Relaxed surfaces of TiSi2 (Cmcm)

Miller indices refer to the conventional cell with roughly a = 3.5 Å, b = 13.5 Å, c = 3.6 Å. A slab's termination, or an adsorbate's site, needn't be the most stable one. Unless it was free, the lattice is the bulk crystal's, which may come from another functional.

A (131) slab with H added as an adsorbate (HSi32Ti16), relaxed in RPBE with the first 24 atoms held:
49
Lattice="3.7696 7.8231 0 -6.3674 7.8231 0 0 0 21.6692" pbc="T T F"
Si -1.948 2.916 5.945
Si -3.247 10.739 5.945
Si -0.617 0.929 6.199
Si -0.652 5.741 6.216
Si -3.191 5.762 6.214
Si 1.877 5.762 6.214
Si -1.916 8.752 6.199
Si -1.951 13.564 6.216
Ti -4.436 8.176 6.272
Ti 0.632 8.176 6.272
Ti 0.604 3.363 6.488
Ti -0.695 11.186 6.488
Si 0.619 1.544 8.289
Si -0.68 9.367 8.289
Si -3.179 4.542 8.448
Si 1.889 4.542 8.448
Ti -1.924 6.933 8.362
Ti 3.144 6.933 8.362
Si -0.639 4.554 8.471
Si -1.938 12.377 8.471
Si -4.455 7.346 8.64
Si 0.614 7.346 8.64
Ti -3.187 9.972 8.555
Ti 1.881 9.972 8.555
Si -3.221 8.295 10.534
Si 1.847 8.289 10.534
Ti -4.476 5.672 10.609
Ti 0.595 5.674 10.618
Si -0.659 3.294 10.651
Si -4.492 11.097 10.733
Si -1.963 11.091 10.694
Si 0.588 11.106 10.714
Ti -5.763 8.721 10.824
Ti -0.68 8.723 10.808
Si -1.916 6.278 10.881
Si -3.217 14.099 10.874
Ti -1.875 4.46 12.681
Ti -3.197 12.285 12.682
Ti -3.221 7.481 12.911
Ti 1.88 7.535 12.939
Si 0.584 9.908 12.918
Si -1.958 14.678 12.936
Si -0.628 2.117 12.978
Si -0.67 6.912 12.959
Si -4.48 9.886 12.954
Si -1.943 9.916 12.955
Si -0.627 12.713 13.219
Si 0.676 4.961 13.252
H 2.982 8.733 14.076

A (131) slab with H added as an adsorbate (HSi32Ti16), relaxed in RPBE with the first 24 atoms held:
49
Lattice="3.7696 7.8231 0 -6.3674 7.8231 0 0 0 21.6692" pbc="T T F"
Si -1.948 2.916 5.945
Si -3.247 10.739 5.945
Si -0.617 0.929 6.199
Si -0.652 5.741 6.216
Si -3.191 5.762 6.214
Si 1.877 5.762 6.214
Si -1.916 8.752 6.199
Si -1.951 13.564 6.216
Ti -4.436 8.176 6.272
Ti 0.632 8.176 6.272
Ti 0.604 3.363 6.488
Ti -0.695 11.186 6.488
Si 0.619 1.544 8.289
Si -0.68 9.367 8.289
Si -3.179 4.542 8.448
Si 1.889 4.542 8.448
Ti -1.924 6.933 8.362
Ti 3.144 6.933 8.362
Si -0.639 4.554 8.471
Si -1.938 12.377 8.471
Si -4.455 7.346 8.64
Si 0.614 7.346 8.64
Ti -3.187 9.972 8.555
Ti 1.881 9.972 8.555
Si -3.217 8.298 10.529
Si 1.851 8.298 10.527
Ti -4.485 5.675 10.622
Ti 0.594 5.673 10.605
Si -0.664 3.265 10.707
Si -4.479 11.098 10.703
Si -1.957 11.099 10.7
Si 0.579 11.102 10.718
Ti -5.742 8.726 10.795
Ti -0.681 8.719 10.807
Si -1.92 6.278 10.897
Si -3.216 14.115 10.88
Ti -1.944 4.443 12.695
Ti -3.233 12.303 12.684
Ti -3.233 7.494 12.904
Ti 1.846 7.476 12.894
Si 0.579 9.88 12.948
Si -0.659 2.03 12.984
Si -0.682 6.897 12.969
Si -4.511 9.876 12.976
Si -1.965 9.93 12.959
Si -1.98 14.772 12.97
Si 0.59 4.767 13.097
Si -0.674 12.783 13.247
H 1.866 5.622 13.851

A (131) slab with H added as an adsorbate (HSi32Ti16), relaxed in RPBE with the first 24 atoms held:
49
Lattice="3.7696 7.8231 0 -6.3674 7.8231 0 0 0 21.6692" pbc="T T F"
Si -1.948 2.916 5.945
Si -3.247 10.739 5.945
Si -0.617 0.929 6.199
Si -0.652 5.741 6.216
Si -3.191 5.762 6.214
Si 1.877 5.762 6.214
Si -1.916 8.752 6.199
Si -1.951 13.564 6.216
Ti -4.436 8.176 6.272
Ti 0.632 8.176 6.272
Ti 0.604 3.363 6.488
Ti -0.695 11.186 6.488
Si 0.619 1.544 8.289
Si -0.68 9.367 8.289
Si -3.179 4.542 8.448
Si 1.889 4.542 8.448
Ti -1.924 6.933 8.362
Ti 3.144 6.933 8.362
Si -0.639 4.554 8.471
Si -1.938 12.377 8.471
Si -4.455 7.346 8.64
Si 0.614 7.346 8.64
Ti -3.187 9.972 8.555
Ti 1.881 9.972 8.555
Si -3.212 8.306 10.52
Si 1.855 8.305 10.523
Ti -4.488 5.678 10.618
Ti 0.573 5.654 10.636
Si -0.654 3.266 10.712
Si -4.481 11.1 10.714
Si -1.958 11.095 10.7
Si 0.589 11.121 10.73
Ti -5.739 8.703 10.784
Ti -0.667 8.73 10.802
Si -1.923 6.292 10.886
Si -3.227 14.105 10.89
Ti -1.87 4.482 12.702
Ti -3.191 12.28 12.688
Si -0.668 2.02 12.922
Si -0.705 7.055 12.937
Ti -3.243 7.501 12.889
Ti 1.839 7.529 12.9
Si -4.508 9.916 12.944
Si -1.958 9.909 12.959
Si 0.568 9.909 12.967
Si -1.992 14.725 12.964
Si -0.626 12.748 13.233
Si 0.733 5.137 13.28
H -0.402 4.429 14.117

A (131) slab with N added as an adsorbate (NSi32Ti16), relaxed in RPBE with the first 24 atoms held:
49
Lattice="3.7696 7.8231 0 -6.3674 7.8231 0 0 0 21.6692" pbc="T T F"
Si -1.948 2.916 5.945
Si -3.247 10.739 5.945
Si -0.617 0.929 6.199
Si -0.652 5.741 6.216
Si -3.191 5.762 6.214
Si 1.877 5.762 6.214
Si -1.916 8.752 6.199
Si -1.951 13.564 6.216
Ti -4.436 8.176 6.272
Ti 0.632 8.176 6.272
Ti 0.604 3.363 6.488
Ti -0.695 11.186 6.488
Si 0.619 1.544 8.289
Si -0.68 9.367 8.289
Si -3.179 4.542 8.448
Si 1.889 4.542 8.448
Ti -1.924 6.933 8.362
Ti 3.144 6.933 8.362
Si -0.639 4.554 8.471
Si -1.938 12.377 8.471
Si -4.455 7.346 8.64
Si 0.614 7.346 8.64
Ti -3.187 9.972 8.555
Ti 1.881 9.972 8.555
Si -3.205 8.29 10.537
Si 1.848 8.314 10.531
Ti -4.482 5.673 10.617
Ti 0.586 5.673 10.617
Si -0.661 3.262 10.689
Si -4.506 11.092 10.695
Si -1.978 11.084 10.659
Si 0.578 11.123 10.716
Ti -5.728 8.706 10.814
Ti -0.673 8.747 10.839
Si -1.923 6.28 10.898
Si -3.219 14.133 10.877
Ti -1.877 4.444 12.677
Ti -3.22 12.289 12.678
Ti -3.225 7.5 12.94
Ti 1.848 7.473 12.9
Si -4.493 9.87 12.92
Si 0.698 9.88 12.899
Si -0.608 2.072 12.967
Si -0.68 6.868 12.99
Si -1.968 14.751 12.971
Si -1.894 9.89 13.118
Si 0.646 4.888 13.232
Si -0.579 12.693 13.299
N -1.83 11.539 13.85

A (131) slab with N added as an adsorbate (NSi32Ti16), relaxed in RPBE with the first 24 atoms held:
49
Lattice="3.7696 7.8231 0 -6.3674 7.8231 0 0 0 21.6692" pbc="T T F"
Si -1.948 2.916 5.945
Si -3.247 10.739 5.945
Si -0.617 0.929 6.199
Si -0.652 5.741 6.216
Si -3.191 5.762 6.214
Si 1.877 5.762 6.214
Si -1.916 8.752 6.199
Si -1.951 13.564 6.216
Ti -4.436 8.176 6.272
Ti 0.632 8.176 6.272
Ti 0.604 3.363 6.488
Ti -0.695 11.186 6.488
Si 0.619 1.544 8.289
Si -0.68 9.367 8.289
Si -3.179 4.542 8.448
Si 1.889 4.542 8.448
Ti -1.924 6.933 8.362
Ti 3.144 6.933 8.362
Si -0.639 4.554 8.471
Si -1.938 12.377 8.471
Si -4.455 7.346 8.64
Si 0.614 7.346 8.64
Ti -3.187 9.972 8.555
Ti 1.881 9.972 8.555
Si -3.204 8.253 10.521
Si 1.863 8.304 10.522
Ti -4.477 5.653 10.61
Ti 0.6 5.674 10.617
Si -0.646 3.255 10.74
Si -4.474 11.12 10.668
Si -1.968 11.096 10.668
Si 0.579 11.085 10.75
Si -1.914 6.224 10.848
Ti -5.716 8.737 10.847
Ti -0.675 8.717 10.825
Si -3.205 14.141 10.845
Ti -3.219 12.386 12.606
Ti -1.904 4.458 12.707
Si -0.679 6.861 12.9
Ti -3.235 7.512 12.942
Ti 1.84 7.489 12.906
Si -1.978 14.717 12.934
Si -0.622 2.079 13.031
Si 0.589 9.871 12.988
Si -4.517 10.111 13.014
Si -1.859 10.189 13.06
Si -0.665 12.757 13.245
Si 0.663 4.935 13.259
N -3.16 9.204 13.845

A (131) slab with N added as an adsorbate (NSi32Ti16), relaxed in RPBE with the first 24 atoms held:
49
Lattice="3.7696 7.8231 0 -6.3674 7.8231 0 0 0 21.6692" pbc="T T F"
Si -1.948 2.916 5.945
Si -3.247 10.739 5.945
Si -0.617 0.929 6.199
Si -0.652 5.741 6.216
Si -3.191 5.762 6.214
Si 1.877 5.762 6.214
Si -1.916 8.752 6.199
Si -1.951 13.564 6.216
Ti -4.436 8.176 6.272
Ti 0.632 8.176 6.272
Ti 0.604 3.363 6.488
Ti -0.695 11.186 6.488
Si 0.619 1.544 8.289
Si -0.68 9.367 8.289
Si -3.179 4.542 8.448
Si 1.889 4.542 8.448
Ti -1.924 6.933 8.362
Ti 3.144 6.933 8.362
Si -0.639 4.554 8.471
Si -1.938 12.377 8.471
Si -4.455 7.346 8.64
Si 0.614 7.346 8.64
Ti -3.187 9.972 8.555
Ti 1.881 9.972 8.555
Si -3.211 8.297 10.513
Ti -4.468 5.676 10.607
Ti 0.581 5.678 10.599
Si 1.849 8.273 10.564
Si -0.668 3.26 10.695
Si -4.494 11.111 10.734
Si -1.956 11.095 10.719
Si 0.585 11.098 10.724
Ti -5.734 8.723 10.768
Ti -0.685 8.726 10.786
Si -1.922 6.272 10.884
Si -3.209 14.083 10.882
Ti -1.933 4.429 12.683
Ti -3.213 12.367 12.82
Si -5.657 6.989 12.871
Si -0.707 6.972 12.886
Ti -3.199 7.514 12.899
Si -4.491 9.829 12.934
Si -0.638 2.022 12.966
Ti 1.889 7.307 12.992
Si -1.918 9.906 13
Si 0.59 9.856 12.982
Si -0.63 12.801 13.246
Si 0.481 4.803 13.259
N 1.901 5.485 13.984
